Relaxed structures: amorphous As38Ge25Te37

A learned potential made each cell by melting and quenching, and DFT then relaxed it at 0 K.

A cell of the glass, with its volume free (As38Ge25Te37), relaxed in r2SCAN+rVV10:
100
Lattice="14.4552 0 0 0 14.4552 0 0 0 14.4552" pbc="T T T"
Ge 0.662 2.157 0.263
Ge 11.515 3.223 0.322
As 3.725 7.996 0.386
Te 6.221 12.119 0.519
Te 9.005 2.612 0.751
As 6.154 8.35 0.893
Te 2.228 0.246 1.041
Ge 4.661 1.495 0.969
Te 1.527 4.497 0.979
Te 11.942 5.696 0.968
Ge 14.249 8.768 1.43
Te 11.823 9.543 1.451
Te 9.907 13.033 1.465
Te 13.006 1.568 1.65
Te 1.305 10.959 1.675
Ge 5.515 10.325 2.21
As 6.329 4.578 2.358
As 3.262 9.324 2.493
Te 5.891 14.275 2.793
Ge 8.604 0.417 2.948
Ge 2.983 3.31 2.862
As 7.954 6.426 2.955
Te 4.176 5.723 3.327
Te 0.829 7.204 3.255
Ge 10.655 11.831 3.671
As 9.337 4.547 3.859
Te 13.142 13.113 3.992
Ge 0.572 11.243 4.22
Te 7.058 10.153 4.28
As 12.103 6.776 4.543
As 11.912 3.018 4.627
As 6.593 7.573 4.744
As 10.169 8.367 4.7
Te 2.533 12.827 4.787
As 8.019 2.786 5.001
Te 1.351 4.269 5.176
Ge 0.635 8.899 5.291
Te 9.336 13.695 5.403
Te 4.487 1.726 5.723
Ge 10.118 1.735 5.815
As 10.846 5.034 5.777
As 11.745 9.848 5.916
Ge 13.798 2.846 6.199
As 13.171 7.906 6.529
Te 8.497 7.456 6.565
Te 2.924 9.011 6.587
As 12.971 13.694 6.598
Te 5.683 12.367 6.743
Ge 3.13 11.638 7.026
As 0.386 0.78 7.052
As 2.993 3.454 7.096
Te 4.54 5.629 7.245
As 7.729 3.543 7.444
As 14.075 11.636 7.471
As 8.543 11.13 7.664
Ge 6.123 1.663 7.795
Ge 10.786 10.153 8.183
Te 9.84 2.281 8.373
As 13.114 3.847 8.364
As 1.51 12.548 8.774
As 6.267 13.84 8.835
As 13.445 1.405 9.044
As 8.697 13.221 9.031
Te 0.832 5.076 9.06
Te 6.815 9.839 9.148
Te 10.563 7.719 9.207
As 12.533 11.515 9.427
Te 4.425 2.495 9.762
Ge 5 5.097 9.784
As 7.465 5.467 10.131
Te 13.841 9.349 10.173
Ge 1.628 10.744 10.486
As 0.896 1.219 10.603
Ge 8.663 8.824 10.662
Te 3.483 8.912 10.682
Ge 14.385 13.386 11.044
Te 11.734 4.991 11.193
As 7.947 12.412 11.253
As 8.058 3.438 11.41
As 11.081 0.451 11.451
Ge 0.233 5.188 11.693
Te 9.972 10.805 11.824
Te 3.394 5.682 11.854
As 7.27 7.27 11.945
Ge 5.828 2.528 12.007
As 14.427 2.621 12.34
Ge 11.946 2.607 12.42
Te 1.817 12.296 12.542
Te 8.712 0.119 12.607
Ge 12.479 9.192 13.007
Te 12.614 13.507 13.013
Te 5.395 0.215 13.062
Ge 11.287 6.808 13.101
As 3.944 9.854 13.145
As 6.401 9.838 13.367
As 4.249 3.717 13.479
Te 0.44 8.053 13.505
Ge 8.099 4.505 13.624
As 8.904 6.79 13.743
As 5.908 5.286 14.447

A cell of the glass, with its volume free (As38Ge25Te37), relaxed in r2SCAN+rVV10:
100
Lattice="14.4764 0 0 0 14.4764 0 0 0 14.4764" pbc="T T T"
As 6.345 6.241 0.047
Ge 5.543 2.553 0.082
Te 8.87 9.415 0.078
As 0.264 11.546 0.125
Te 7.276 0.862 1.035
Te 12.6 2.037 0.98
As 13.797 4.352 0.994
Ge 3.968 6.597 1.016
Te 11.026 6.003 1.463
Te 1.048 13.658 1.496
Te 5.99 9.859 1.627
Ge 11.977 12.264 1.607
Ge 9.399 3.747 1.889
As 11.83 9.83 1.865
As 4.058 3.324 1.957
Ge 7.441 5.392 2.068
Te 0.676 7.278 2.202
Te 9.605 13.052 2.262
Te 5.489 13.802 2.491
Ge 13.679 9.113 3.284
As 13.65 13.105 3.316
As 5.429 4.83 3.41
As 8.407 7.317 3.37
As 3.016 10.174 3.461
Ge 4.714 1.569 3.606
As 11.802 2.52 3.557
As 3.667 7.764 3.934
As 11.496 6.036 3.999
As 10.47 9.742 3.958
As 6.799 10.689 3.956
As 13.275 4.324 4.458
Ge 10.519 13.668 4.648
As 12.643 0.504 4.684
As 1.452 7.085 4.731
Te 6.655 2.859 4.752
Te 2.103 4.511 4.808
As 9.227 5.478 4.795
Te 0.796 10.471 4.889
As 12.143 8.199 5.013
Ge 6.994 8.461 5.035
Te 2.606 1.172 5.144
Te 4.583 11.451 5.15
Te 7.968 14.127 5.377
Te 11.511 11.501 5.723
Te 4.88 7.606 6.256
Te 10.277 2.659 6.402
Ge 12.532 3.998 6.824
Ge 9.577 6.484 7.02
Te 8.69 8.899 7.035
As 3.993 0.159 7.119
Te 2.086 12.844 7.327
Ge 1.887 4.487 7.441
As 7.321 0.585 7.747
Te 14.453 2.759 8.145
As 4.205 3.789 8.089
Te 7.786 4.851 8.133
Te 11.962 6.266 8.057
Te 1.399 6.934 8.22
Ge 9.459 1.524 8.61
Te 6.909 12.649 8.684
As 3.281 1.673 9.05
Te 11.6 0.204 9.358
As 10.25 12.052 9.496
Te 5.088 8.648 9.853
Te 12.52 10.803 9.933
Ge 2.611 12.583 9.855
Ge 6.482 6.392 9.956
Ge 3.172 6.896 10.149
As 8.714 3.217 10.276
As 4.531 4.801 10.334
As 11.096 3.914 10.507
Te 8.394 10.112 10.464
Ge 5.006 13.175 10.452
As 5.185 1.176 10.612
As 10.023 8.069 10.802
Te 1.783 10.323 10.933
Te 0.85 14.193 11.078
Ge 11.509 1.713 11.546
As 8.231 6.582 11.722
As 9.453 12.049 11.872
As 0.267 3.319 12.039
Ge 2.053 7.248 12.379
Ge 11.563 10.844 12.398
As 10.714 5.119 12.58
Te 13.914 7.433 12.611
Te 9.219 1.207 12.72
Te 5.809 12.159 12.678
As 13.537 1.319 12.8
Ge 1.771 12.29 12.765
Te 3.75 1.254 12.887
Ge 6.87 8.294 13.044
As 6.727 4.236 13.133
As 10.929 8.553 13.069
Ge 13.168 4.913 13.153
Te 3.027 4.987 13.467
As 12.697 12.644 13.737
Ge 9.089 3.62 13.871
Te 3.411 8.797 13.984
Ge 3.813 13.183 14.088
As 1.277 3.191 14.297

A cell of the glass, with its volume free (As38Ge25Te37), relaxed in r2SCAN+rVV10:
100
Lattice="14.4521 0 0 0 14.4521 0 0 0 14.4521" pbc="T T T"
Ge 12.536 9.296 0.139
Te 5.176 2.064 0.427
As 1.892 8.17 0.883
As 9.29 11.236 0.874
Ge 6.504 4.179 1.071
Ge 2.835 3.137 1.296
Te 11.004 3.081 1.268
As 10.482 13.37 1.424
As 8.196 14.372 1.364
Te 4.921 6.187 1.511
As 11.287 7.65 1.549
As 13.437 11.099 1.554
Te 5.492 9.795 1.675
Te 2.73 12.251 1.691
Ge 1.191 10.128 2.25
As 1.147 6.442 2.475
As 6.886 7.715 2.513
Ge 9.13 1.833 2.581
Te 9.902 9.505 2.779
Te 7.586 3.784 3.37
As 13.743 7.79 3.442
As 4.186 13.234 3.633
Te 0.791 2.988 3.692
Te 13.372 14.085 3.669
Ge 5.587 11.212 3.854
As 10.912 13.123 3.851
As 12.78 2.164 3.975
As 2.564 7.388 4.342
Te 10.792 5.536 4.411
As 0.938 9.27 4.604
As 9.981 0.829 4.662
Te 8.018 11.645 4.771
As 13.328 5.911 4.978
Ge 6.16 7.841 4.963
Te 5.23 5.376 5.331
Te 7.698 14.27 5.582
Te 2.669 12.518 5.698
Ge 1.202 1.302 5.777
Te 4.519 9.758 5.788
Te 3.864 1.919 6.05
Te 11.797 9.369 6.066
As 1.707 5.876 6.222
Ge 12.573 2.348 6.488
Ge 10.873 4.195 6.648
Te 8.488 3.224 6.661
Te 8.209 7.739 6.747
Ge 12.962 7.257 7.01
Ge 13.54 12.902 7.07
As 3.852 5.795 7.532
Ge 7.02 5.311 7.605
Te 11.644 0.237 7.681
Ge 3.354 14.179 7.735
Te 0.28 2.951 7.798
As 0.833 7.545 7.878
Ge 12.036 11.025 8.071
Te 5.657 12.791 8.204
As 3.681 3.38 8.273
Te 9.586 11.973 8.43
Te 11.314 5.923 8.571
Te 1.826 10.923 8.613
As 6.644 8.758 8.699
As 5.85 2.116 8.808
As 0.327 12.929 9.317
Te 8.853 0.858 9.855
Te 0.625 5.791 9.852
Ge 8.32 10.245 9.89
Ge 4.139 11.15 10.036
As 7.69 3.2 10.066
Te 12.759 9.537 10.146
As 7.515 7.015 10.23
Ge 1.612 0.351 10.433
Ge 6.659 13.913 10.399
As 4.92 1.147 10.946
As 9.526 8.339 10.881
Te 4.827 4.919 10.983
Ge 13.849 11.64 11.191
Te 3.693 8.512 11.506
Te 13.442 0.745 11.601
Te 10.975 3.897 11.642
Te 7.158 11.709 11.817
Ge 1.584 6.95 12.028
Te 3.015 12.889 11.958
Ge 6.289 2.966 12.115
As 5.867 7.013 12.125
As 11.489 6.271 12.716
As 12.425 12.993 12.702
As 14.169 4.089 12.773
As 1.216 11.113 12.786
Te 2.227 4.598 13.242
As 8.869 8.835 13.178
Te 8.657 0.532 13.261
As 7.69 4.62 13.439
As 10.684 10.495 13.431
Ge 9.531 2.988 13.609
Ge 14.425 7.761 13.828
Ge 13.796 1.899 14.072
Te 1.92 1.23 14.156
As 9.658 6.759 14.316
As 14.353 12.683 14.308
As 13.201 5.655 14.418

A cell of the glass, with its volume free (As38Ge25Te37), relaxed in r2SCAN+rVV10:
100
Lattice="14.3964 0 0 0 14.3964 0 0 0 14.3964" pbc="T T T"
As 2.672 4.398 0.163
As 1.72 9.037 0.237
As 12.546 11.082 0.243
Te 9.122 4.823 0.273
As 12.157 13.508 0.386
As 6.527 4.75 0.695
Te 13.162 2.963 0.848
Ge 8.2 0.892 0.933
As 3.57 10.622 0.92
Te 8.774 11.349 1.075
Ge 6.962 13.195 1.092
As 6.24 2.344 1.354
Ge 0.227 10.573 1.427
Te 10.935 8.52 1.578
Te 1.946 12.47 1.958
Ge 6.696 9.262 2.279
Ge 9.622 6.413 2.398
Te 10.186 0.778 2.597
Te 0.502 6.739 2.937
Te 5.507 13.004 3.244
Te 3.321 3.686 3.349
Ge 3.322 6.79 3.283
Te 4.012 9.43 3.266
Ge 13.919 9.192 3.4
Te 13.891 0.134 3.622
Te 11.437 4.9 3.636
Te 7.537 7.066 3.8
Te 11.248 11.564 3.907
Te 7.747 3.489 4.164
As 11.599 8.955 4.18
As 7.567 11.875 4.447
As 3.394 1.329 4.645
Ge 9.064 1.357 4.904
Ge 13.459 12.335 5.022
Ge 1.035 1.422 5.297
Te 0.82 10.431 5.315
Ge 0.652 5.899 5.5
As 11.295 1.836 5.918
Ge 3.844 3.429 5.895
As 7.704 13.926 5.907
Te 3.01 6.943 5.996
Ge 11.266 5.391 6.18
As 0.137 3.543 6.302
Ge 6.283 3.76 6.278
Te 6.4 10.513 6.383
As 2.906 12.683 6.715
As 6.528 6.159 6.873
Te 13.152 7.122 6.945
As 9.003 5.923 7.267
As 9.408 12.78 7.279
Ge 1.143 14.338 7.311
Te 13.253 12.883 7.606
As 4.648 14.188 7.647
Ge 11.086 0.157 7.684
As 2.104 3.311 7.714
As 11.468 3.458 7.76
Te 7.453 2.079 7.894
Ge 6.065 12.232 8.329
Te 10.886 9.592 8.543
Te 0.993 9.337 8.611
Ge 2.517 11.452 8.834
As 9.281 3.933 8.859
Ge 9.566 7.459 9.117
As 1.972 5.292 9.225
As 8.146 13.109 9.37
Te 6.015 5.811 9.489
As 1.491 0.703 9.644
As 4.66 2.811 9.712
As 13.973 4.93 9.945
As 3.91 0.389 9.957
Te 11.127 1.316 9.977
Te 4.742 10.792 10.041
Te 7.241 8.265 10.084
As 0.926 12.757 10.243
Te 9.189 10.921 10.494
Te 10.761 5.745 10.719
As 1.749 8.289 10.909
As 2.778 3.802 11.04
As 13.828 7.246 10.984
As 12.37 12.991 11.362
Te 6.39 2.691 11.687
As 0.029 3.166 11.667
Ge 8.54 6.471 12.309
As 12.934 10.635 12.255
Ge 0.993 10.069 12.501
Te 2.189 12.406 12.452
Ge 5.981 5.263 12.63
As 3.5 5.581 12.553
As 12.293 2.22 12.791
Te 9.175 0.742 12.895
Te 10.042 8.595 12.931
As 13.592 0.062 12.988
As 10.438 12.828 13.087
Ge 7.837 10.15 13.206
Te 5.414 13.249 13.403
Te 13.521 6.742 13.522
Ge 5.176 1.438 13.722
Ge 0.326 4.429 13.744
Te 2.628 1.807 13.969
Te 6.048 8.345 14.189

A cell of the glass, with its volume free (As38Ge25Te37), relaxed in r2SCAN+rVV10:
100
Lattice="14.3188 0 0 0 14.3188 0 0 0 14.3188" pbc="T T T"
Te 0.623 5.515 0.138
As 13.084 1.922 0.296
Ge 12.352 8.484 0.277
Te 0.534 9.311 0.645
As 7.892 12.788 0.691
As 5.24 9.263 0.791
Te 10.703 10.484 0.773
As 1.12 1.381 0.911
As 5.177 6.823 0.939
Ge 12.551 13.917 0.886
As 4.715 0.639 0.996
Ge 11.327 6.413 1.23
Te 4.377 3.315 1.27
Ge 8.37 9.123 1.357
Te 2.886 12.17 1.795
Te 10.062 14.046 1.911
Te 9.416 3.293 2.019
Ge 13.292 5.281 2.248
As 3.104 6.203 2.202
As 7.889 5.444 2.401
Ge 13.17 2.869 2.608
Ge 3.648 9.803 2.57
As 6.387 12.304 2.586
As 9.571 7.249 2.713
As 1.697 8.273 2.782
As 1.27 2.728 3.031
Te 13.908 13.203 3.057
As 5.715 0.316 3.285
Ge 10.62 11.729 3.358
Ge 3.466 13.715 3.87
Te 8.146 11.278 4.308
Te 11.444 2.397 4.548
Te 4.394 5.788 4.504
Te 6.266 7.804 4.456
As 1.584 0.848 4.599
Te 0.159 5.67 4.589
Ge 11.775 13.742 4.582
Te 12.17 9.372 4.715
As 4.655 9.861 4.841
As 1.449 10.864 4.995
Te 9.984 6.015 5.632
Ge 12.46 6.949 5.707
As 2.595 8.748 5.684
Te 3.256 2.58 5.938
Te 7.412 3.469 6.212
Te 3.015 12.596 6.248
As 9.098 14.308 6.22
Ge 13.658 10.835 6.319
Te 6.541 13.56 6.615
As 12.898 13.194 6.761
Ge 5.544 1.717 6.903
Te 13.144 2.311 6.862
Ge 8.955 1.946 7.717
Te 10.532 12.847 7.924
As 5.47 8.184 8.024
Ge 10.743 5.447 8.065
As 3.121 9.199 8.058
Te 0.55 5.186 8.208
As 12.795 6.837 8.176
Ge 11.137 3.048 8.325
Te 14.164 9.759 8.632
Te 9.756 8.887 8.716
Te 4.702 5.798 8.866
Ge 2.363 7.044 9.01
Te 1.407 0.638 9.158
Te 5.169 2.055 9.532
As 0.062 12.417 9.502
As 9.394 6.555 9.843
As 7.925 10.492 9.761
Ge 7.76 1.634 9.868
As 3.622 11.977 10.002
As 6.168 8.866 10.291
Te 12.243 2.939 10.664
Ge 3.512 0.053 10.938
As 8.357 13.764 10.922
Ge 0.165 5.121 11.164
As 1.544 11.398 11.19
Te 12.353 13.148 11.186
Te 1.407 7.646 11.294
Ge 0.051 1.204 11.435
Te 11.619 6.227 11.424
As 8.807 3.245 11.454
Te 2.304 3.285 11.618
Ge 6.347 6.599 11.58
Ge 4.782 10.445 11.553
Te 12.107 8.899 12.023
As 8.684 10.887 12.05
As 6.194 13.828 12.128
Te 9.768 0.954 12.576
Te 6.673 3.777 12.901
As 4.153 6.722 12.957
As 6.505 11.532 12.96
Te 8.305 7.989 13.121
Te 1.471 13.317 13.059
As 3.531 9.1 13.25
As 13.344 12.233 13.474
As 6.999 0.655 14.225
Ge 2.12 3.358 14.195
As 10.533 4.458 14.195
Ge 8.248 5.538 14.254

A cell of the glass, with its volume free (As38Ge25Te37), relaxed in r2SCAN+rVV10:
100
Lattice="14.4026 0 0 0 14.4026 0 0 0 14.4026" pbc="T T T"
As 2.345 3.446 0.088
As 1.844 9.222 0.382
As 4.354 9.57 0.38
Ge 14.099 0.605 0.584
Te 6.543 4.816 0.74
Te 10.872 9.445 0.763
Ge 11.025 12.35 1.057
Ge 12.403 3.556 1.152
Te 11.63 1.049 1.35
As 7.663 10.69 1.489
As 1.955 7.048 1.594
As 13.86 6.716 1.846
Te 10.445 4.933 2.17
As 1.202 10.873 2.191
Te 8.54 13.059 2.182
Ge 7.9 7.247 2.406
Te 1.223 0.649 2.716
As 7.556 2.531 2.744
Te 14.362 4.267 2.731
Te 5.189 1.28 2.767
As 4.259 12.095 2.85
As 9.203 9.414 2.902
As 13.473 9.81 2.906
Te 5.35 7.906 3.065
Ge 5.991 10.421 3.244
Ge 12.447 12.06 3.254
Te 3.805 4.96 4.141
As 2.733 10.668 4.144
Ge 11.197 2.479 4.341
Ge 5.491 13.609 4.442
Ge 14.13 13.622 4.354
Ge 6.645 3.795 4.7
Te 8.414 5.957 4.805
Te 8.719 1.637 5.041
Te 1.031 7.413 5.041
Ge 8.017 12.932 5.112
Te 3.262 2.385 5.338
As 13.72 9.364 5.331
Te 10.865 11.488 5.335
Te 7.108 10.411 5.549
Ge 1.697 12.465 5.495
As 12.64 0.707 5.721
Te 11.664 7.81 6.116
Te 3.696 13.894 6.444
Te 11.568 4.218 6.484
Ge 3.887 5.301 6.751
As 7.071 6.977 6.878
Ge 11.883 13.185 6.995
As 6.154 4.755 7.466
Ge 13.32 2.337 7.591
As 0.908 7.245 7.642
As 2.604 3.464 7.713
As 3.335 7.484 7.695
Te 1.321 11.121 7.74
Ge 7.591 13.539 7.712
As 9.227 4.088 7.868
As 0.515 4.801 8.117
Te 6.604 1.521 8.383
As 8.958 6.597 8.423
As 11.957 9.137 8.42
Ge 13.751 12.535 8.587
Te 9.453 9.931 8.886
Te 10.121 13.705 8.869
Ge 11.526 1.575 9.246
Te 5.801 12.294 9.373
As 6.005 8.747 9.615
Te 0.49 0.158 9.816
As 5.702 5.05 9.879
Ge 3.632 6.403 9.868
Te 12.19 7.079 10.087
Te 10.186 3.565 10.225
As 7.386 6.792 10.42
Te 1.481 5.034 10.515
Te 13.002 11.056 10.595
As 6.393 0.845 10.927
As 3.925 1.391 11.135
As 4.021 8.466 11.095
As 6.684 10.592 11.126
As 12.847 0.899 11.242
Ge 9.205 10.261 11.547
Te 2.756 12.143 11.696
As 7.265 2.986 11.908
Ge 12.172 13.047 12.054
Te 13.732 8.155 12.27
As 3.913 3.5 12.481
Te 10.084 6.257 12.704
Te 9.59 12.729 12.655
Ge 4.836 11.175 12.901
As 3.381 14.327 13.056
As 12.946 3.92 13.183
As 0.486 2.323 13.257
Te 5.193 7.597 13.289
Te 9.239 2.049 13.42
Ge 8.842 8.525 13.563
As 5.76 2.635 13.816
As 2.092 5.803 13.802
Ge 14.058 6.027 13.822
Te 5.755 13.42 13.888
Te 13.898 12.579 14.018
Ge 9.046 4.52 14.371
